Relaxed point defects in SiGe2N4 (R-3)

Each is one defect in a periodic cell, named by the atoms that it adds and removes. Nearby atoms may have rearranged, and its site needn't be the most stable one. Unless it was free, the lattice is the bulk crystal's, which may come from another functional.

Al in place of one Si atom (AlGe24N48Si11, charge +1, atomic moments summing to 1.4 μB), loosely relaxed in r2SCAN:
84
Lattice="6.8386 -3.9482 6.0376 -6.8386 -3.9482 6.0376 0 -7.8965 -6.0376" pbc="T T T"
N -2.142 -9.27 -3.786
N 2.234 -9.045 -3.805
N -0.1 -5.388 -3.766
Ge -1.642 -10.174 -2.263
Ge 2.749 -8.179 -2.272
Ge -1.156 -5.357 -2.263
Ge 1.135 -10.452 -0.784
N 2.25 -9.023 -0.763
Ge -2.766 -7.625 -0.757
Ge 1.625 -5.605 -0.753
N -2.052 -9.332 -0.671
N -0.221 -5.385 -0.683
Ge -4.076 -12.07 0.741
Al 2.735 -8.15 0.744
N -2.231 -4.002 0.726
Ge -1.587 -2.281 0.745
N -2.264 -11.771 0.783
N 4.567 -10.82 0.826
N 0.119 -10.452 0.756
N -4.804 -10.384 0.825
Si -1.584 -10.186 0.757
Ge 5.713 -9.383 0.753
N 4.585 -7.913 0.754
N -2.242 -6.734 0.76
N 2.151 -6.434 0.761
Si -1.181 -5.372 0.752
N 0.241 -2.479 0.819
N 2.346 -11.844 2.248
N -2.004 -9.347 2.195
N -0.254 -5.406 2.192
N -0.223 -13.299 2.35
Si 4.058 -11.615 2.261
Ge 1.167 -10.422 2.281
Si -5.228 -9.562 2.267
N 2.24 -8.97 2.268
N -4.566 -7.965 2.262
Ge -2.744 -7.662 2.269
Ge 1.574 -5.608 2.26
N 4.794 -5.365 2.343
N 2.222 -3.871 2.304
Si 1.169 -2.502 2.259
N -4.566 -5.008 2.353
N 4.579 -10.793 3.689
N -4.757 -10.394 3.696
N 4.573 -7.822 3.694
N 0.185 -2.527 3.672
Si -1.183 -13.286 3.783
N -2.239 -11.906 3.848
Ge -1.588 -10.174 3.779
Ge 2.739 -8.135 3.777
N -2.254 -6.869 3.847
N 2.014 -6.443 3.845
Si 5.253 -6.224 3.764
Ge -1.185 -5.373 3.769
Si -4.065 -4.178 3.774
N -2.362 -3.965 3.781
N 0.232 -10.415 3.868
N -0.225 -13.353 5.202
N 4.818 -5.399 5.202
N -4.592 -4.954 5.203
Ge 1.606 -13.514 5.281
N 2.24 -11.786 5.281
Si 1.196 -10.41 5.286
N -2.122 -9.253 5.28
N 2.266 -9.062 5.293
N -4.487 -7.852 5.261
Si -2.772 -7.652 5.279
Ge -5.664 -6.442 5.279
Si 1.571 -5.635 5.283
N -0.129 -5.365 5.282
N 2.248 -4.043 5.287
Ge 4.067 -3.715 5.281
N 0.243 -10.367 6.717
N -2.275 -6.826 6.71
N 2.037 -6.478 6.712
Ge -1.586 -10.126 6.799
Ge 2.784 -8.173 6.806
Ge -1.164 -5.345 6.8
Ge 1.17 -10.436 8.301
Ge -2.784 -7.616 8.29
Ge 1.615 -5.635 8.292
N 0.118 -10.433 9.807
N -2.248 -6.742 9.814
N 2.146 -6.52 9.808

Al in place of one Si atom (AlGe24N48Si11, atomic moments summing to 0.7 μB), loosely relaxed in r2SCAN:
84
Lattice="6.8386 -3.9482 6.0376 -6.8386 -3.9482 6.0376 0 -7.8965 -6.0376" pbc="T T T"
N -2.148 -9.273 -3.787
N 2.234 -9.045 -3.802
N -0.094 -5.378 -3.768
Ge -1.646 -10.174 -2.262
Ge 2.744 -8.185 -2.264
Ge -1.154 -5.353 -2.266
Ge 1.139 -10.48 -0.786
N 2.237 -9.031 -0.76
Ge -2.776 -7.622 -0.76
Ge 1.638 -5.59 -0.754
N -2.054 -9.331 -0.667
N -0.217 -5.38 -0.687
Ge -4.075 -12.072 0.743
Al 2.705 -8.152 0.746
Si -1.18 -5.369 0.747
N -2.23 -4.001 0.711
Ge -1.592 -2.279 0.74
N -2.265 -11.772 0.798
N 4.582 -10.831 0.825
N 0.117 -10.461 0.757
N -4.814 -10.389 0.828
Si -1.582 -10.188 0.76
Ge 5.72 -9.394 0.755
N 4.576 -7.915 0.758
N -2.239 -6.735 0.759
N 2.146 -6.432 0.76
N 0.237 -2.462 0.817
N -2.003 -9.347 2.199
N -0.255 -5.406 2.188
N 2.351 -11.844 2.265
Si 4.05 -11.615 2.262
Ge 1.172 -10.439 2.283
Si -5.217 -9.553 2.271
N 2.224 -8.972 2.267
N -4.561 -7.967 2.258
Ge -2.752 -7.661 2.269
Ge 1.581 -5.592 2.26
N 4.795 -5.351 2.337
N 2.217 -3.867 2.287
Si 1.171 -2.513 2.257
N -0.218 -13.295 2.36
N -4.566 -5.013 2.354
N 4.591 -10.794 3.687
N -4.764 -10.4 3.697
N 4.568 -7.819 3.656
N 0.182 -2.516 3.669
Si -1.18 -13.286 3.791
Ge -1.585 -10.174 3.784
Ge 2.727 -8.138 3.771
N -2.242 -6.875 3.848
N 2.003 -6.447 3.845
Si 5.253 -6.22 3.754
Ge -1.18 -5.371 3.769
Si -4.062 -4.18 3.774
N -2.361 -3.967 3.782
N -2.24 -11.905 3.88
N 0.231 -10.408 3.87
N -0.217 -13.356 5.208
N 4.819 -5.397 5.192
N -4.593 -4.954 5.204
Ge 1.62 -13.506 5.28
N 2.243 -11.787 5.282
Si 1.202 -10.422 5.282
N -2.128 -9.251 5.285
N 2.27 -9.066 5.293
N -4.483 -7.847 5.256
Si -2.782 -7.645 5.28
Ge -5.66 -6.452 5.28
Si 1.582 -5.622 5.284
N -0.127 -5.36 5.283
N 2.248 -4.046 5.293
Ge 4.044 -3.716 5.279
N 0.244 -10.372 6.714
N -2.262 -6.825 6.709
N 2.032 -6.487 6.712
Ge -1.58 -10.118 6.8
Ge 2.787 -8.175 6.806
Ge -1.154 -5.338 6.806
Ge 1.178 -10.453 8.3
Ge -2.809 -7.602 8.291
Ge 1.63 -5.624 8.291
N 0.118 -10.436 9.805
N -2.25 -6.737 9.816
N 2.145 -6.524 9.809

Al in place of one Si atom (AlGe48N96Si23, charge -1), relaxed in r2SCAN:
168
Lattice="-6.8386 11.8447 0 6.8386 11.8447 0 0 7.8965 -12.0752" pbc="T T T"
N 0.202 13.292 -11.388
N -2.259 16.854 -11.403
N 2.056 17.222 -11.4
Ge -1.181 10.409 -11.322
N -2.357 11.821 -11.322
Ge -1.637 13.512 -11.307
Ge 2.785 15.516 -11.299
N 4.611 15.733 -11.309
Ge 5.247 17.455 -11.328
Ge -1.158 18.348 -11.312
Ge -4.074 19.507 -11.335
N -2.262 19.816 -11.331
N 0.116 21.156 -11.314
Si -1.594 21.401 -11.319
Si 2.774 23.453 -11.321
N -2.253 24.851 -11.316
N 2.136 25.058 -11.315
Si -1.186 26.209 -11.321
N 0.238 29.112 -11.261
N 4.582 20.76 -11.244
N -4.827 21.187 -11.248
N -2.008 22.244 -9.883
N 2.256 22.665 -9.888
N -0.243 26.143 -9.889
Si 1.595 10.182 -9.807
N -0.118 10.429 -9.815
N 2.26 11.77 -9.816
Ge 1.156 13.237 -9.809
N -4.612 15.847 -9.816
Ge -2.788 16.068 -9.817
Si -5.661 17.214 -9.825
Ge 1.634 18.071 -9.818
N 4.699 18.369 -9.819
N -4.594 18.571 -9.846
N 2.354 19.761 -9.807
Si 4.062 19.974 -9.81
Ge 1.179 21.172 -9.804
Ge -2.768 23.92 -9.808
Ge 1.588 25.971 -9.806
N -2.058 14.362 -9.725
N 2.256 14.729 -9.716
N -0.208 18.283 -9.732
N 2.064 9.331 -8.386
N -6.649 17.198 -8.411
N 4.581 20.803 -8.386
Ge -1.154 10.451 -8.294
N -2.256 11.922 -8.312
N 0.118 13.264 -8.292
Si -1.591 13.509 -8.296
Si 2.775 15.558 -8.295
N 4.48 15.766 -8.298
N -2.239 16.943 -8.3
N 2.152 17.167 -8.302
Ge 5.203 17.454 -8.301
Si -1.183 18.312 -8.301
Ge -4.065 19.448 -8.309
N -2.229 19.677 -8.326
Ge -1.595 21.398 -8.297
Ge 2.776 23.454 -8.311
Ge -1.18 26.203 -8.307
N 0.246 21.222 -8.223
N -2.256 24.713 -8.233
N 2.007 25.124 -8.23
N -2.016 14.35 -6.864
N 2.249 14.784 -6.86
N -0.226 18.233 -6.879
Ge 1.637 10.182 -6.79
N 2.36 11.88 -6.815
Si 4.066 12.079 -6.796
Ge 1.187 13.281 -6.785
Si -5.248 14.119 -6.792
N -4.583 15.696 -6.794
Ge -2.779 16.034 -6.784
Ge -5.687 17.173 -6.823
Ge 1.597 18.073 -6.791
N -4.593 18.616 -6.798
N 2.236 19.795 -6.794
Ge 4.059 20.011 -6.799
Si 1.199 21.171 -6.794
N -2.111 22.332 -6.795
N 2.276 22.521 -6.806
N -0.12 26.206 -6.796
N -0.215 10.402 -6.714
N 4.796 18.308 -6.711
N 4.567 12.913 -5.365
N -4.792 13.256 -5.366
N 0.246 21.233 -5.366
N 0.125 5.334 -5.28
N -2.247 9.058 -5.279
N 2.144 9.342 -5.276
Si -1.179 10.421 -5.281
Ge -4.042 11.562 -5.279
N -2.222 11.791 -5.286
Ge -1.585 13.514 -5.285
Ge 5.682 14.394 -5.275
Ge 2.773 15.564 -5.282
N 4.583 15.865 -5.283
Si 5.264 17.447 -5.283
Ge -1.157 18.315 -5.286
Al -4.058 19.479 -5.285
N -2.261 19.727 -5.283
Ge -1.612 21.402 -5.276
N 0.248 13.336 -5.203
N -2.243 16.812 -5.206
N 2.027 17.244 -5.206
N -2.002 6.448 -3.847
N 2.234 6.829 -3.761
Ge -2.758 8.126 -3.768
Ge 1.589 10.187 -3.777
N -0.251 10.376 -3.84
Ge 4.049 12.116 -3.78
Si 1.188 13.278 -3.767
Ge -5.204 14.115 -3.784
N -2.137 14.42 -3.776
N 2.248 14.642 -3.774
N -4.485 15.795 -3.77
Si -2.781 16.03 -3.775
Si 1.604 18.077 -3.766
N -0.1 18.305 -3.763
N 2.271 19.664 -3.766
Ge 1.169 21.136 -3.783
Ge 1.179 5.372 -3.749
N -4.56 10.777 -3.691
N 2.226 11.918 -3.743
N 6.628 14.322 -3.69
N -2.029 22.275 -3.691
Ge -1.59 5.606 -2.261
Ge 2.75 7.652 -2.251
Ge -1.181 10.416 -2.264
Si -4.059 11.61 -2.267
N -2.355 11.829 -2.26
N 4.58 13.011 -2.257
N -4.705 13.211 -2.259
N 0.209 13.311 -2.341
Ge -1.635 13.518 -2.255
Si 5.655 14.36 -2.263
Ge 2.79 15.516 -2.252
N 4.611 15.729 -2.264
N -2.251 16.847 -2.345
N 2.072 17.223 -2.338
Ge -1.162 18.35 -2.261
N 0.119 21.148 -2.269
Si -1.596 21.398 -2.27
N 0.226 5.385 -2.164
N -2.25 8.914 -2.185
N 2.017 9.351 -2.184
N -2.267 19.816 -2.24
N -0.245 2.453 -0.827
N -2.14 6.522 -0.753
Si -2.776 8.128 -0.753
Si 1.593 10.183 -0.755
N -0.118 10.435 -0.754
N 4.832 10.403 -0.832
N -4.583 10.821 -0.839
Ge 4.069 12.077 -0.752
Ge 1.156 13.236 -0.758
Ge -5.25 14.128 -0.753
Ge -2.791 16.07 -0.763
Ge 1.631 18.071 -0.76
N 2.355 19.76 -0.753
Ge 1.18 21.172 -0.761
Si 1.178 5.371 -0.741
N 2.242 6.729 -0.725
N 2.259 11.771 -0.739
N -2.056 14.365 -0.669
N 2.259 14.728 -0.67
N -4.614 15.849 -0.748
N -0.21 18.282 -0.672
